Relaxed structures from a DFT study of Mo on Ir's site at the 1/2⟨110⟩ edge dislocation in Ir (Fm-3m)

They can include metastable forms and reference structures, such as a clean host or a free molecule. Learned potentials proposed many of the starting structures, and made any amorphous part.

The defect in the dipole's cell (Ir743Mo), relaxed in PBEsol with the first 502 atoms held:
744
Lattice="42.242 0 0 0.0701 26.5451 2.3458 0 0 9.383" pbc="T T T"
Ir 19.674 1.133 0.743
Ir 16.853 1.278 0.72
Ir 14.026 1.4 0.69
Ir 28.224 7.383 0.734
Ir 30.926 7.353 0.733
Ir 33.63 7.372 0.733
Ir 36.332 7.435 0.734
Ir 25.526 7.457 0.736
Ir 39.026 7.532 0.736
Ir 22.84 7.565 0.741
Ir 41.702 7.654 0.747
Ir 30.897 0.72 0.81
Ir 33.708 0.748 0.805
Ir 28.086 0.762 0.802
Ir 36.507 0.834 0.788
Ir 25.286 0.861 0.784
Ir 22.484 0.992 0.763
Ir 39.303 0.955 0.769
Ir 42.103 1.085 0.75
Ir 20.177 7.7 0.76
Ir 2.107 7.796 0.775
Ir 17.555 7.863 0.803
Ir 4.707 7.96 0.83
Ir 7.276 8.044 0.896
Ir 9.841 8.022 0.949
Ir 12.414 8.031 0.931
Ir 14.977 8.009 0.867
Ir 6.8 3.602 1.431
Ir 9.733 3.622 1.377
Ir 12.665 3.618 1.392
Ir 26.747 3.003 1.547
Ir 23.969 3.109 1.533
Ir 37.836 3.08 1.538
Ir 21.181 3.238 1.515
Ir 40.616 3.198 1.523
Ir 1.162 3.329 1.503
Ir 18.383 3.382 1.49
Ir 3.962 3.468 1.474
Ir 15.565 3.534 1.456
Ir 26.924 9.634 1.507
Ir 29.598 9.582 1.502
Ir 32.273 9.576 1.502
Ir 34.949 9.616 1.505
Ir 24.257 9.728 1.515
Ir 37.622 9.698 1.511
Ir 40.283 9.813 1.522
Ir 0.686 9.95 1.541
Ir 21.604 9.854 1.529
Ir 32.251 16.246 1.454
Ir 27.051 16.293 1.478
Ir 29.657 16.252 1.456
Ir 34.857 16.272 1.474
Ir 24.436 16.409 1.514
Ir 37.472 16.372 1.509
Ir 21.813 16.566 1.547
Ir 29.52 2.937 1.554
Ir 32.292 2.931 1.555
Ir 35.063 2.984 1.55
Ir 18.97 10.005 1.554
Ir 13.737 10.248 1.623
Ir 16.351 10.158 1.589
Ir 19.172 16.71 1.567
Ir 8.284 5.759 2.011
Ir 11.192 5.761 1.983
Ir 14.15 5.728 2.069
Ir 30.959 18.503 2.138
Ir 17.116 5.632 2.23
Ir 5.264 5.703 2.182
Ir 25.824 18.547 2.247
Ir 28.391 18.484 2.179
Ir 33.528 18.474 2.174
Ir 36.094 18.517 2.24
Ir 30.916 5.138 2.314
Ir 25.435 5.249 2.306
Ir 28.178 5.171 2.312
Ir 33.652 5.159 2.313
Ir 36.393 5.227 2.308
Ir 39.138 5.327 2.3
Ir 22.684 5.359 2.296
Ir 41.892 5.447 2.288
Ir 19.923 5.49 2.277
Ir 2.424 5.579 2.26
Ir 28.289 11.823 2.272
Ir 30.942 11.795 2.265
Ir 33.597 11.81 2.27
Ir 25.635 11.898 2.285
Ir 36.253 11.873 2.282
Ir 22.99 12.017 2.301
Ir 38.904 11.98 2.296
Ir 20.355 12.164 2.323
Ir 23.235 18.714 2.306
Ir 20.597 18.867 2.339
Ir 21.048 25.434 2.341
Ir 18.241 25.573 2.321
Ir 17.726 12.317 2.352
Ir 29.523 25.076 2.418
Ir 32.396 25.071 2.42
Ir 35.229 25.132 2.395
Ir 26.69 25.154 2.39
Ir 23.864 25.29 2.364
Ir 38.052 25.254 2.368
Ir 29.635 14.025 3.025
Ir 32.262 14.019 3.023
Ir 27.004 14.073 3.048
Ir 34.894 14.053 3.044
Ir 26.686 0.806 3.139
Ir 35.109 0.785 3.143
Ir 23.885 0.924 3.119
Ir 37.904 0.892 3.124
Ir 40.702 1.019 3.105
Ir 21.08 1.062 3.099
Ir 18.266 1.205 3.077
Ir 15.44 1.345 3.052
Ir 26.874 7.415 3.08
Ir 29.575 7.362 3.079
Ir 32.278 7.357 3.079
Ir 34.981 7.399 3.079
Ir 24.181 7.507 3.083
Ir 37.68 7.48 3.08
Ir 21.505 7.63 3.094
Ir 40.367 7.59 3.086
Ir 0.788 7.722 3.104
Ir 18.86 7.777 3.123
Ir 3.413 7.877 3.145
Ir 37.529 14.145 3.074
Ir 24.372 14.179 3.08
Ir 21.742 14.33 3.109
Ir 19.109 14.479 3.132
Ir 19.435 21.139 3.143
Ir 29.49 0.733 3.153
Ir 32.305 0.725 3.155
Ir 16.264 7.949 3.179
Ir 5.994 8.019 3.209
Ir 13.695 8.034 3.247
Ir 36.879 20.834 3.233
Ir 25.017 20.865 3.222
Ir 22.2 21.005 3.166
Ir 8.557 8.041 3.273
Ir 11.129 8.018 3.297
Ir 28.017 20.781 3.396
Ir 33.872 20.767 3.407
Ir 30.95 20.757 3.455
Ir 8.262 3.624 3.741
Ir 11.193 3.619 3.722
Ir 19.783 3.308 3.849
Ir 2.56 3.398 3.836
Ir 5.374 3.54 3.803
Ir 16.979 3.456 3.82
Ir 14.134 3.597 3.773
Ir 28.261 9.602 3.85
Ir 30.936 9.573 3.847
Ir 33.611 9.59 3.849
Ir 30.954 16.247 3.798
Ir 25.744 16.341 3.842
Ir 28.356 16.264 3.81
Ir 33.552 16.252 3.807
Ir 36.164 16.313 3.837
Ir 30.906 2.926 3.9
Ir 28.134 2.964 3.897
Ir 33.677 2.951 3.899
Ir 36.449 3.028 3.89
Ir 25.36 3.052 3.886
Ir 39.225 3.137 3.877
Ir 22.576 3.172 3.871
Ir 42.009 3.262 3.859
Ir 25.59 9.676 3.856
Ir 36.286 9.652 3.853
Ir 22.928 9.787 3.867
Ir 38.954 9.752 3.861
Ir 20.285 9.927 3.886
Ir 41.608 9.879 3.876
Ir 17.659 10.085 3.916
Ir 38.783 16.446 3.872
Ir 23.126 16.487 3.878
Ir 20.495 16.641 3.904
Ir 17.845 16.773 3.92
Ir 20.944 23.258 3.926
Ir 18.154 23.39 3.906
Ir 15.043 10.213 3.953
Ir 35.338 22.936 3.996
Ir 26.57 22.961 3.989
Ir 23.743 23.113 3.952
Ir 38.165 23.075 3.957
Ir 29.488 22.9 4.053
Ir 32.415 22.896 4.056
Ir 9.744 5.763 4.33
Ir 6.777 5.737 4.43
Ir 12.648 5.752 4.35
Ir 15.676 5.691 4.517
Ir 29.673 18.494 4.498
Ir 32.246 18.492 4.493
Ir 24.061 5.301 4.647
Ir 37.765 5.274 4.65
Ir 21.305 5.423 4.634
Ir 40.514 5.385 4.641
Ir 1.031 5.513 4.623
Ir 3.833 5.646 4.58
Ir 18.526 5.561 4.604
Ir 29.616 11.803 4.613
Ir 32.269 11.797 4.612
Ir 34.925 11.836 4.621
Ir 26.962 11.855 4.624
Ir 37.58 11.921 4.634
Ir 24.311 11.953 4.638
Ir 27.109 18.498 4.558
Ir 34.81 18.48 4.551
Ir 24.535 18.626 4.624
Ir 37.382 18.587 4.618
Ir 29.547 5.148 4.66
Ir 32.284 5.142 4.66
Ir 26.807 5.205 4.655
Ir 35.022 5.188 4.657
Ir 40.225 12.045 4.651
Ir 21.671 12.089 4.657
Ir 19.04 12.241 4.683
Ir 16.41 12.382 4.713
Ir 21.922 18.794 4.672
Ir 19.265 18.933 4.693
Ir 25.277 25.217 4.721
Ir 36.641 25.188 4.726
Ir 39.46 25.323 4.703
Ir 22.454 25.363 4.698
Ir 19.644 25.504 4.677
Ir 16.84 25.638 4.656
Ir 28.104 25.104 4.752
Ir 30.959 25.069 4.769
Ir 33.817 25.09 4.755
Ir 19.675 1.132 5.434
Ir 42.103 1.085 5.442
Ir 16.853 1.279 5.411
Ir 14.027 1.4 5.381
Ir 28.224 7.383 5.425
Ir 30.926 7.353 5.424
Ir 33.63 7.372 5.425
Ir 36.332 7.435 5.425
Ir 25.526 7.457 5.427
Ir 39.026 7.532 5.428
Ir 22.84 7.565 5.433
Ir 41.702 7.653 5.439
Ir 28.32 14.043 5.38
Ir 30.949 14.017 5.367
Ir 33.577 14.03 5.377
Ir 25.687 14.118 5.41
Ir 36.212 14.091 5.404
Ir 38.845 14.211 5.434
Ir 23.057 14.252 5.441
Ir 30.897 0.719 5.501
Ir 33.708 0.748 5.496
Ir 28.086 0.762 5.494
Ir 36.507 0.834 5.479
Ir 25.286 0.861 5.475
Ir 22.484 0.992 5.455
Ir 39.303 0.955 5.46
Ir 20.177 7.7 5.451
Ir 2.107 7.796 5.467
Ir 17.555 7.863 5.494
Ir 4.706 7.96 5.521
Ir 20.427 14.406 5.467
Ir 17.789 14.546 5.487
Ir 23.603 20.935 5.532
Ir 38.296 20.897 5.538
Ir 20.814 21.075 5.497
Ir 18.057 21.2 5.483
Ir 7.276 8.044 5.588
Ir 9.841 8.022 5.641
Ir 12.414 8.031 5.622
Ir 14.977 8.009 5.559
Ir 26.485 20.814 5.643
Ir 35.393 20.793 5.664
Ir 29.5 20.763 5.789
Ir 32.4 20.757 5.793
Ir 15.564 3.534 6.148
Ir 6.8 3.602 6.122
Ir 9.733 3.622 6.068
Ir 12.665 3.618 6.084
Ir 32.252 16.246 6.146
Ir 29.657 16.252 6.147
Ir 29.52 2.937 6.245
Ir 32.292 2.931 6.246
Ir 26.747 3.003 6.238
Ir 35.063 2.984 6.241
Ir 23.969 3.109 6.225
Ir 37.836 3.08 6.229
Ir 21.181 3.238 6.207
Ir 40.616 3.198 6.214
Ir 1.162 3.329 6.194
Ir 18.384 3.381 6.181
Ir 3.962 3.468 6.166
Ir 26.924 9.634 6.198
Ir 29.598 9.582 6.194
Ir 32.273 9.576 6.193
Ir 34.949 9.616 6.197
Ir 24.257 9.728 6.206
Ir 37.622 9.698 6.203
Ir 40.283 9.813 6.213
Ir 0.686 9.95 6.232
Ir 21.604 9.854 6.221
Ir 18.97 10.005 6.245
Ir 27.051 16.293 6.17
Ir 34.857 16.272 6.165
Ir 24.436 16.409 6.206
Ir 37.472 16.372 6.201
Ir 21.813 16.566 6.238
Ir 13.737 10.248 6.314
Ir 16.351 10.158 6.28
Ir 19.172 16.71 6.259
Ir 25.15 23.037 6.315
Ir 36.757 23.004 6.319
Ir 22.343 23.187 6.283
Ir 19.548 23.326 6.261
Ir 28.011 22.911 6.367
Ir 30.954 22.9 6.408
Ir 33.889 22.899 6.375
Ir 8.284 5.759 6.702
Ir 11.192 5.761 6.675
Ir 14.15 5.728 6.76
Ir 30.959 18.503 6.829
Ir 17.116 5.632 6.922
Ir 5.264 5.703 6.873
Ir 25.824 18.547 6.938
Ir 28.391 18.484 6.871
Ir 33.528 18.475 6.865
Ir 36.094 18.518 6.931
Ir 30.916 5.138 7.006
Ir 25.435 5.249 6.998
Ir 28.178 5.17 7.004
Ir 33.652 5.159 7.005
Ir 36.393 5.227 7
Ir 39.138 5.327 6.992
Ir 22.684 5.359 6.987
Ir 41.892 5.447 6.98
Ir 19.923 5.49 6.968
Ir 2.424 5.579 6.952
Ir 28.289 11.823 6.963
Ir 30.942 11.795 6.957
Ir 33.597 11.81 6.962
Ir 25.635 11.898 6.976
Ir 36.253 11.873 6.973
Ir 22.99 12.017 6.993
Ir 38.904 11.98 6.988
Ir 20.355 12.164 7.015
Ir 17.726 12.317 7.043
Ir 23.235 18.714 6.997
Ir 20.597 18.867 7.031
Ir 21.048 25.434 7.033
Ir 18.241 25.573 7.013
Ir 29.523 25.076 7.109
Ir 32.396 25.071 7.111
Ir 35.229 25.132 7.087
Ir 26.691 25.154 7.082
Ir 23.864 25.29 7.055
Ir 38.052 25.254 7.06
Ir 15.44 1.345 7.743
Ir 29.635 14.025 7.717
Ir 32.262 14.019 7.715
Ir 27.004 14.073 7.74
Ir 34.894 14.053 7.735
Ir 29.49 0.733 7.845
Ir 32.305 0.726 7.846
Ir 26.686 0.806 7.831
Ir 35.109 0.785 7.834
Ir 23.885 0.924 7.811
Ir 37.904 0.892 7.816
Ir 40.702 1.019 7.797
Ir 21.08 1.062 7.791
Ir 18.266 1.205 7.769
Ir 26.874 7.415 7.772
Ir 29.575 7.362 7.77
Ir 32.278 7.357 7.77
Ir 34.981 7.399 7.771
Ir 24.181 7.507 7.775
Ir 37.68 7.48 7.772
Ir 21.505 7.63 7.786
Ir 40.367 7.59 7.777
Ir 0.788 7.722 7.796
Ir 18.86 7.777 7.815
Ir 3.413 7.877 7.837
Ir 37.529 14.145 7.766
Ir 24.372 14.179 7.771
Ir 21.742 14.33 7.801
Ir 19.109 14.479 7.824
Ir 19.435 21.139 7.835
Ir 16.264 7.949 7.87
Ir 5.994 8.019 7.9
Ir 13.695 8.034 7.938
Ir 36.879 20.834 7.925
Ir 25.017 20.865 7.913
Ir 22.2 21.005 7.857
Ir 8.558 8.041 7.964
Ir 11.129 8.018 7.988
Ir 28.017 20.781 8.088
Ir 30.95 20.757 8.147
Ir 33.872 20.767 8.099
Ir 8.262 3.625 8.433
Ir 11.194 3.619 8.413
Ir 19.783 3.308 8.541
Ir 2.56 3.398 8.527
Ir 5.374 3.54 8.494
Ir 16.979 3.456 8.511
Ir 14.134 3.597 8.465
Ir 28.261 9.602 8.542
Ir 30.935 9.573 8.539
Ir 33.611 9.59 8.54
Ir 25.59 9.676 8.547
Ir 36.286 9.652 8.545
Ir 30.954 16.247 8.49
Ir 25.744 16.341 8.533
Ir 28.356 16.264 8.501
Ir 33.552 16.252 8.499
Ir 36.164 16.312 8.528
Ir 30.906 2.926 8.592
Ir 28.134 2.964 8.589
Ir 33.677 2.951 8.591
Ir 36.449 3.028 8.582
Ir 25.359 3.052 8.578
Ir 39.225 3.137 8.568
Ir 22.576 3.172 8.562
Ir 42.009 3.262 8.551
Ir 22.928 9.787 8.558
Ir 38.954 9.752 8.553
Ir 20.285 9.927 8.577
Ir 41.608 9.879 8.567
Ir 17.659 10.085 8.608
Ir 15.043 10.213 8.644
Ir 38.783 16.446 8.564
Ir 23.126 16.487 8.569
Ir 20.495 16.641 8.596
Ir 17.845 16.773 8.612
Ir 23.743 23.113 8.644
Ir 38.165 23.075 8.649
Ir 20.944 23.258 8.617
Ir 18.154 23.39 8.598
Ir 29.487 22.9 8.744
Ir 32.415 22.896 8.747
Ir 35.338 22.936 8.687
Ir 26.57 22.961 8.68
Ir 9.744 5.764 9.022
Ir 12.648 5.752 9.041
Ir 6.776 5.737 9.122
Ir 15.676 5.691 9.209
Ir 27.109 18.498 9.25
Ir 29.673 18.494 9.189
Ir 32.246 18.492 9.185
Ir 34.81 18.48 9.243
Ir 26.807 5.205 9.347
Ir 35.022 5.188 9.348
Ir 24.061 5.301 9.339
Ir 37.765 5.274 9.342
Ir 21.305 5.423 9.326
Ir 40.515 5.385 9.332
Ir 1.031 5.513 9.315
Ir 3.833 5.646 9.271
Ir 18.526 5.561 9.295
Ir 29.616 11.803 9.304
Ir 32.269 11.797 9.303
Ir 34.925 11.836 9.313
Ir 26.962 11.855 9.315
Ir 37.58 11.921 9.326
Ir 24.311 11.953 9.33
Ir 40.225 12.045 9.342
Ir 21.671 12.089 9.349
Ir 24.535 18.626 9.316
Ir 37.382 18.586 9.31
Ir 16.84 25.638 9.348
Ir 29.547 5.148 9.351
Ir 32.284 5.142 9.352
Ir 19.04 12.241 9.374
Ir 16.41 12.382 9.404
Ir 21.922 18.794 9.363
Ir 19.265 18.933 9.385
Ir 28.104 25.105 9.444
Ir 33.817 25.09 9.447
Ir 25.277 25.217 9.413
Ir 36.641 25.188 9.417
Ir 39.46 25.323 9.395
Ir 22.454 25.363 9.389
Ir 19.644 25.504 9.369
Ir 30.959 25.069 9.461
Ir 28.32 14.043 10.071
Ir 30.949 14.017 10.059
Ir 33.577 14.03 10.068
Ir 25.687 14.118 10.101
Ir 36.212 14.091 10.096
Ir 38.845 14.211 10.126
Ir 23.057 14.252 10.132
Ir 20.427 14.406 10.159
Ir 17.789 14.546 10.179
Ir 23.603 20.935 10.224
Ir 38.296 20.897 10.23
Ir 20.814 21.075 10.189
Ir 18.057 21.2 10.175
Ir 26.485 20.814 10.335
Ir 35.392 20.793 10.356
Ir 29.5 20.763 10.481
Ir 32.401 20.757 10.484
Ir 25.15 23.037 11.006
Ir 36.757 23.004 11.011
Ir 22.343 23.187 10.975
Ir 19.548 23.326 10.952
Ir 28.011 22.911 11.059
Ir 30.954 22.9 11.099
Ir 33.889 22.899 11.067
Ir 2.668 1.221 0.73
Ir 5.489 1.353 0.707
Ir 8.314 1.44 0.678
Ir 11.181 1.45 0.668
Ir 40.095 16.521 1.542
Ir 3.313 10.1 1.57
Ir 5.931 10.223 1.606
Ir 8.54 10.271 1.633
Ir 11.136 10.271 1.638
Ir 0.492 16.663 1.564
Ir 3.152 16.787 1.577
Ir 16.514 16.827 1.579
Ir 5.826 16.893 1.589
Ir 8.489 16.948 1.591
Ir 11.168 16.946 1.589
Ir 13.845 16.907 1.586
Ir 41.544 12.114 2.315
Ir 1.936 12.261 2.339
Ir 38.682 18.671 2.3
Ir 41.312 18.822 2.337
Ir 40.863 25.39 2.347
Ir 1.424 25.523 2.328
Ir 4.221 25.65 2.308
Ir 7.017 25.747 2.29
Ir 15.441 25.697 2.3
Ir 9.823 25.801 2.28
Ir 12.638 25.779 2.284
Ir 4.569 12.393 2.37
Ir 15.094 12.433 2.384
Ir 7.204 12.48 2.399
Ir 9.834 12.501 2.416
Ir 12.462 12.491 2.409
Ir 1.724 18.95 2.353
Ir 17.923 18.994 2.352
Ir 4.441 19.057 2.357
Mo 7.128 19.132 2.358
Ir 15.235 19.092 2.356
Ir 9.818 19.167 2.358
Ir 12.55 19.152 2.358
Ir 6.901 1.403 3.039
Ir 12.607 1.434 3.022
Ir 9.743 1.452 3.014
Ir 1.266 1.151 3.086
Ir 4.077 1.29 3.065
Ir 40.161 14.284 3.102
Ir 0.554 14.43 3.125
Ir 3.198 14.563 3.143
Ir 16.466 14.604 3.149
Ir 0.225 21.095 3.146
Ir 2.982 21.211 3.135
Ir 5.733 21.297 3.124
Ir 13.939 21.341 3.126
Ir 16.683 21.255 3.132
Ir 8.455 21.358 3.12
Ir 11.197 21.379 3.122
Ir 5.85 14.664 3.157
Ir 8.503 14.719 3.168
Ir 11.157 14.725 3.17
Ir 13.813 14.688 3.162
Ir 39.699 20.964 3.17
Ir 2.001 10.024 3.9
Ir 4.623 10.169 3.934
Ir 41.413 16.595 3.9
Ir 1.82 16.731 3.916
Ir 4.483 16.839 3.928
Ir 7.156 16.927 3.924
Ir 9.831 16.947 3.936
Ir 12.506 16.935 3.932
Ir 15.18 16.873 3.929
Ir 40.961 23.214 3.931
Ir 1.506 23.343 3.911
Ir 4.273 23.473 3.901
Ir 7.059 23.548 3.884
Ir 15.376 23.502 3.892
Ir 9.843 23.61 3.886
Ir 12.602 23.576 3.883
Ir 7.237 10.257 3.967
Ir 9.84 10.273 3.983
Ir 12.435 10.265 3.979
Ir 5.62 25.705 4.644
Ir 14.042 25.745 4.637
Ir 8.418 25.783 4.629
Ir 11.233 25.799 4.627
Ir 0.62 12.188 4.672
Ir 3.252 12.332 4.699
Ir 5.886 12.442 4.73
Ir 13.777 12.469 4.744
Ir 39.99 18.75 4.668
Ir 0.4 18.889 4.694
Ir 3.083 19.008 4.699
Ir 16.583 19.047 4.701
Ir 5.784 19.099 4.691
Ir 13.887 19.127 4.704
Ir 8.472 19.155 4.691
Ir 11.182 19.167 4.701
Ir 42.264 25.457 4.683
Ir 2.821 25.588 4.665
Ir 8.521 12.494 4.755
Ir 11.148 12.501 4.76
Ir 2.668 1.22 5.422
Ir 5.489 1.354 5.398
Ir 8.315 1.441 5.369
Ir 11.181 1.45 5.361
Ir 41.478 14.358 5.46
Ir 1.874 14.498 5.48
Ir 4.523 14.619 5.496
Ir 7.177 14.678 5.521
Ir 9.83 14.727 5.516
Ir 12.486 14.712 5.513
Ir 15.14 14.652 5.502
Ir 41.088 21.03 5.501
Ir 1.606 21.155 5.485
Ir 4.353 21.263 5.474
Ir 7.094 21.343 5.473
Ir 15.31 21.301 5.474
Ir 9.831 21.381 5.465
Ir 12.566 21.365 5.468
Ir 40.096 16.522 6.233
Ir 16.763 23.45 6.244
Ir 5.672 23.507 6.232
Ir 13.988 23.544 6.232
Ir 8.445 23.577 6.224
Ir 11.216 23.592 6.229
Ir 3.313 10.1 6.261
Ir 5.93 10.222 6.298
Ir 8.541 10.27 6.324
Ir 11.136 10.272 6.329
Ir 0.492 16.665 6.256
Ir 3.15 16.789 6.267
Ir 16.514 16.828 6.271
Ir 5.82 16.884 6.276
Ir 8.493 16.939 6.281
Ir 11.169 16.946 6.279
Ir 13.844 16.909 6.277
Ir 39.565 23.145 6.288
Ir 0.115 23.279 6.266
Ir 2.896 23.403 6.251
Ir 41.544 12.115 7.006
Ir 1.936 12.261 7.03
Ir 38.678 18.672 6.992
Ir 41.309 18.822 7.029
Ir 1.735 18.951 7.044
Ir 17.927 18.994 7.044
Ir 4.41 19.055 7.049
Ir 7.128 19.131 7.05
Ir 15.238 19.092 7.048
Ir 9.85 19.167 7.049
Ir 12.539 19.152 7.049
Ir 40.863 25.39 7.039
Ir 1.423 25.523 7.021
Ir 4.221 25.649 7.001
Ir 15.441 25.696 6.992
Ir 7.017 25.75 6.982
Ir 9.824 25.799 6.972
Ir 12.639 25.779 6.977
Ir 4.569 12.395 7.06
Ir 15.094 12.433 7.074
Ir 7.204 12.474 7.091
Ir 9.835 12.503 7.106
Ir 12.462 12.491 7.1
Ir 6.901 1.405 7.728
Ir 12.611 1.437 7.714
Ir 9.741 1.452 7.706
Ir 1.263 1.153 7.778
Ir 4.077 1.29 7.756
Ir 40.161 14.284 7.793
Ir 0.554 14.43 7.816
Ir 3.196 14.562 7.834
Ir 16.466 14.605 7.841
Ir 0.226 21.094 7.838
Ir 2.98 21.212 7.829
Ir 5.725 21.305 7.819
Ir 13.938 21.339 7.817
Ir 16.683 21.254 7.824
Ir 8.462 21.365 7.815
Ir 11.199 21.38 7.816
Ir 5.848 14.663 7.853
Ir 8.505 14.718 7.864
Ir 11.159 14.725 7.862
Ir 13.813 14.688 7.854
Ir 39.701 20.964 7.861
Ir 2.002 10.027 8.592
Ir 4.622 10.168 8.625
Ir 41.413 16.595 8.592
Ir 1.82 16.73 8.61
Ir 4.483 16.838 8.622
Ir 7.156 16.916 8.622
Ir 9.831 16.947 8.629
Ir 12.505 16.934 8.626
Ir 15.18 16.873 8.62
Ir 40.963 23.214 8.622
Ir 1.506 23.343 8.604
Ir 4.288 23.458 8.589
Ir 15.374 23.501 8.583
Ir 7.059 23.564 8.564
Ir 9.828 23.591 8.574
Ir 12.602 23.576 8.576
Ir 7.237 10.258 8.656
Ir 9.84 10.272 8.675
Ir 12.434 10.267 8.67
Ir 5.617 25.705 9.337
Ir 14.041 25.745 9.329
Ir 8.42 25.783 9.321
Ir 11.232 25.798 9.319
Ir 0.619 12.187 9.363
Ir 3.252 12.331 9.39
Ir 5.887 12.441 9.422
Ir 8.52 12.493 9.447
Ir 13.778 12.468 9.435
Ir 39.99 18.75 9.359
Ir 0.4 18.889 9.383
Ir 3.083 19.006 9.395
Ir 16.583 19.047 9.392
Ir 5.784 19.098 9.409
Ir 13.888 19.127 9.393
Ir 8.473 19.154 9.408
Ir 11.182 19.164 9.398
Ir 42.265 25.457 9.375
Ir 2.824 25.587 9.356
Ir 11.149 12.5 9.452
Ir 41.477 14.357 10.151
Ir 1.872 14.498 10.172
Ir 4.513 14.599 10.184
Ir 7.176 14.697 10.203
Ir 9.839 14.708 10.206
Ir 12.487 14.712 10.205
Ir 15.141 14.651 10.193
Ir 41.088 21.03 10.193
Ir 1.605 21.154 10.18
Ir 4.352 21.263 10.168
Ir 7.094 21.332 10.17
Ir 15.31 21.301 10.166
Ir 9.831 21.381 10.159
Ir 12.567 21.365 10.163
Ir 2.899 23.402 10.941
Ir 16.763 23.45 10.936
Ir 5.675 23.506 10.928
Ir 13.988 23.544 10.925
Ir 8.442 23.575 10.92
Ir 11.213 23.591 10.92
Ir 39.565 23.146 10.979
Ir 0.114 23.28 10.958
